Relaxed point defects in BaThZnSi2Cu (P3m1)

Each is one defect in a periodic cell, named by the atoms that it adds and removes. Nearby atoms may have rearranged, and its site needn't be the most stable one. Unless it was free, the lattice is the bulk crystal's, which may come from another functional.

One Ba vacancy (Ba8Cu9Si18Th9Zn9), relaxed in PBEsol:
53
Lattice="6.2757 -3.6233 -8.9058 0 7.2465 -8.9058 0 0 26.7173" pbc="T T T"
Si 4.174 2.41 -11.274
Ba 4.249 -0.115 -8.902
Ba 2.024 3.737 -8.902
Zn 4.182 2.415 -6.363
Th 4.197 0.02 -4.272
Th 2.116 3.625 -4.272
Si 2.097 -1.211 -2.531
Cu 2.083 1.203 -2.475
Si 0 2.421 -2.531
Cu 4.177 -2.411 -2.436
Si 4.193 2.421 -2.384
Cu 0 4.823 -2.436
Ba 4.051 0.001 0.004
Ba 2.027 3.508 0.004
Si 4.18 -2.413 2.577
Zn 2.067 -1.194 2.618
Zn 0 2.387 2.618
Zn 4.185 2.416 2.581
Si 0 4.827 2.577
Si 2.105 1.215 2.7
Th 4.194 -0.022 4.634
Th 2.078 3.643 4.634
Th 0 0 4.657
Si 4.179 2.413 6.375
Cu 4.188 -2.418 6.499
Si 2.102 -1.214 6.538
Cu 2.099 1.212 6.469
Si 0 2.427 6.538
Cu 0 4.836 6.499
Ba 0 0 8.903
Ba 4.251 0.114 8.909
Ba 2.225 3.625 8.909
Zn 2.093 -1.209 11.448
Zn 0 2.417 11.448
Si 4.177 -2.412 11.462
Si 2.096 1.21 11.482
Zn 4.208 2.43 11.524
Si 0 4.823 11.462
Th 0 0 13.529
Th 4.16 0.002 13.54
Th 2.082 3.602 13.54
Cu 4.193 -2.421 15.336
Cu 0 4.841 15.336
Si 2.083 -1.202 15.427
Cu 2.088 1.205 15.405
Si 0 2.405 15.427
Ba 0 0 17.84
Zn 2.091 -1.207 20.393
Si 2.099 1.212 20.368
Zn 0 2.415 20.393
Si 4.171 -2.408 20.511
Si 0 4.816 20.511
Th 0 0 22.442

One Th vacancy (Ba9Cu9Si18Th8Zn9), relaxed in PBEsol:
53
Lattice="6.2757 -3.6233 -8.9058 0 7.2465 -8.9058 0 0 26.7173" pbc="T T T"
Si 4.212 2.432 -11.374
Ba 4.219 0.01 -8.896
Ba 2.119 3.649 -8.896
Zn 4.191 2.42 -6.314
Th 4.171 -0.005 -4.261
Th 2.081 3.615 -4.261
Cu 4.204 -2.427 -2.437
Si 2.072 -1.196 -2.419
Cu 2.088 1.206 -2.432
Si 0 2.393 -2.419
Si 4.186 2.417 -2.426
Cu 0 4.854 -2.437
Ba 4.175 -0.036 0.01
Ba 2.056 3.634 0.01
Ba 0 0 0.058
Si 2.14 1.236 2.485
Zn 4.192 2.42 2.516
Si 4.168 -2.407 2.632
Si 0 4.813 2.632
Zn 1.991 -1.15 2.724
Zn 0 2.299 2.724
Th 4.186 0.014 4.645
Th 2.105 3.618 4.645
Si 2.064 -1.192 6.437
Si 0 2.383 6.437
Cu 4.183 -2.415 6.472
Cu 2.072 1.196 6.469
Si 4.204 2.427 6.486
Cu 0 4.83 6.472
Ba 0 0 8.838
Ba 4.157 0.026 8.915
Ba 2.101 3.587 8.915
Si 4.184 -2.416 11.527
Zn 2.084 -1.203 11.497
Si 2.107 1.217 11.538
Zn 0 2.407 11.497
Si 0 4.831 11.527
Zn 4.284 2.474 11.63
Th 0 0 13.528
Th 4.195 -0.009 13.551
Th 2.09 3.637 13.551
Cu 4.188 -2.418 15.379
Si 2.09 -1.207 15.385
Cu 2.093 1.208 15.378
Si 0 2.413 15.385
Cu 0 4.835 15.379
Ba 0 0 17.807
Si 4.136 -2.388 20.297
Zn 2.083 -1.203 20.328
Zn 0 2.406 20.328
Si 0 4.775 20.297
Si 2.091 1.208 20.433
Th 0 0 22.392

One Cu vacancy (Ba9Cu8Si18Th9Zn9), relaxed in PBEsol:
53
Lattice="6.2757 -3.6233 -8.9058 0 7.2465 -8.9058 0 0 26.7173" pbc="T T T"
Ba 6.274 3.622 -17.762
Cu 6.27 1.197 -11.319
Si 4.183 2.415 -11.297
Cu 4.171 4.831 -11.319
Ba 4.188 -0.002 -8.874
Ba 2.092 3.628 -8.874
Zn 4.196 2.423 -6.343
Th 4.146 0.022 -4.279
Th 2.092 3.579 -4.279
Th 6.262 3.615 -4.245
Si 2.092 -1.201 -2.353
Si 6.186 -1.156 -2.407
Cu 2.092 1.208 -2.399
Cu 6.269 1.219 -2.414
Si 0.006 2.412 -2.353
Si 4.178 2.412 -2.353
Cu 4.19 4.82 -2.414
Si 2.092 5.935 -2.407
Ba 4.186 -0.001 0.049
Ba 2.092 3.625 0.049
Ba 6.272 3.621 0.031
Si 4.184 -2.409 2.638
Zn 2.092 -1.206 2.612
Zn 6.269 -1.204 2.631
Si 2.092 1.208 2.647
Si 6.27 1.204 2.638
Zn 0.001 2.415 2.612
Zn 4.182 2.415 2.612
Si 0.006 4.828 2.638
Si 4.178 4.828 2.638
Zn 2.092 6.031 2.631
Th 0.035 0.02 4.716
Th 4.149 0.02 4.716
Th 2.092 3.583 4.716
Si 4.273 2.467 6.498
Ba 0.044 0.026 8.898
Ba 4.139 0.026 8.898
Ba 2.092 3.572 8.898
Zn 6.263 -1.201 11.469
Si 2.092 1.208 11.512
Zn 4.19 2.419 11.536
Zn 2.092 6.024 11.469
Th 4.198 -0.008 13.567
Th 2.092 3.64 13.567
Cu 4.19 -2.405 15.398
Si 2.092 -1.207 15.421
Cu 2.092 1.208 15.388
Si 0.001 2.415 15.421
Cu 0.013 4.831 15.398
Si 4.189 -2.419 20.449
Si 2.092 1.208 20.422
Si 0 4.837 20.449
Th 0.038 0.022 22.438

One Zn vacancy (Ba9Cu9Si18Th9Zn8), relaxed in PBEsol:
53
Lattice="6.2757 -3.6233 -8.9058 0 7.2465 -8.9058 0 0 26.7173" pbc="T T T"
Si 4.193 2.414 -11.327
Ba 2.098 3.627 -8.908
Ba 4.239 -0.032 -8.84
Zn 4.202 2.427 -6.335
Th 4.217 -0.019 -4.34
Th 2.093 3.624 -4.283
Cu 4.187 -2.414 -2.457
Cu 2.098 1.204 -2.463
Cu 0 4.838 -2.463
Si 2.095 -1.199 -2.422
Si 0 2.416 -2.41
Si 4.178 2.408 -2.422
Cu 4.173 4.825 -2.432
Si 2.082 6.037 -2.422
Ba 4.176 0.004 0.001
Ba 0 7.238 0.001
Ba 0 0.064 0.066
Ba 2.037 3.591 0.066
Si 4.183 -2.416 2.586
Zn 2.111 -1.198 2.571
Si 2.088 1.21 2.64
Zn 4.184 2.394 2.571
Si 0 4.827 2.64
Si 4.181 4.829 2.595
Th 0 0.038 4.565
Th 4.194 -0.006 4.633
Th 2.059 3.604 4.565
Cu 2.089 1.21 6.449
Cu 0 4.827 6.449
Cu 4.178 4.828 6.443
Si 0 2.416 6.488
Si 4.18 2.425 6.484
Si 2.098 6.031 6.484
Ba 4.178 0.003 8.903
Ba 2.099 3.627 8.907
Ba 0 7.24 8.903
Zn 2.074 -1.197 11.477
Si 2.092 1.208 11.492
Zn 0 2.416 11.455
Zn 4.165 2.426 11.477
Si 0 4.831 11.492
Zn 2.091 6.018 11.477
Th 0 0.012 13.538
Th 4.183 0.001 13.529
Th 2.082 3.617 13.538
Th 0 7.245 13.529
Cu 2.102 1.202 15.38
Si 0 2.416 15.392
Cu 0 4.843 15.38
Si 2.095 1.206 20.406
Zn 0 2.416 20.37
Si 0 4.834 20.406
Si 4.188 -2.413 20.452

One Si vacancy (Ba9Cu9Si17Th9Zn9), relaxed in PBEsol:
53
Lattice="6.2757 -3.6233 -8.9058 0 7.2465 -8.9058 0 0 26.7173" pbc="T T T"
Ba 6.272 3.621 -17.803
Th 6.245 3.606 -13.182
Si 4.185 2.416 -11.329
Ba 4.193 -0.005 -8.908
Ba 2.092 3.634 -8.908
Ba 6.275 3.623 -8.909
Zn 4.188 2.418 -6.337
Th 4.163 0.012 -4.289
Th 2.092 3.6 -4.289
Th 6.266 3.618 -4.287
Cu 2.092 1.208 -2.451
Cu 4.183 -2.405 -2.447
Si 2.092 -1.203 -2.403
Si 6.274 -1.207 -2.418
Cu 6.266 1.203 -2.447
Si 0.005 2.413 -2.403
Si 4.179 2.413 -2.403
Cu 0.009 4.825 -2.447
Cu 4.175 4.825 -2.447
Si 2.092 6.036 -2.418
Ba 4.187 -0.002 0.008
Ba 2.092 3.628 0.008
Ba 6.267 3.618 -0.002
Si 4.184 -2.408 2.569
Zn 2.092 -1.173 2.646
Si 6.269 1.204 2.569
Zn 0.03 2.398 2.646
Zn 4.154 2.398 2.646
Si 0.007 4.828 2.569
Si 4.177 4.828 2.569
Th 4.214 -0.017 4.63
Th 2.092 3.658 4.63
Cu 2.092 1.208 6.43
Si 6.274 -1.207 6.482
Si 4.186 2.417 6.488
Si 2.092 6.037 6.482
Ba 4.184 0 8.903
Ba 2.092 3.624 8.903
Zn 2.092 -1.199 11.479
Zn 6.271 -1.205 11.474
Si 2.092 1.208 11.487
Zn 0.008 2.411 11.479
Zn 4.176 2.411 11.479
Zn 2.092 6.034 11.474
Th 4.194 -0.006 13.525
Th 2.092 3.635 13.525
Cu 4.194 -2.42 15.364
Cu 2.092 1.208 15.362
Cu 0.001 4.842 15.364
Si 4.19 -2.42 20.381
Si 2.092 1.208 20.368
Si 0 4.839 20.381
Th 0.02 0.012 22.428
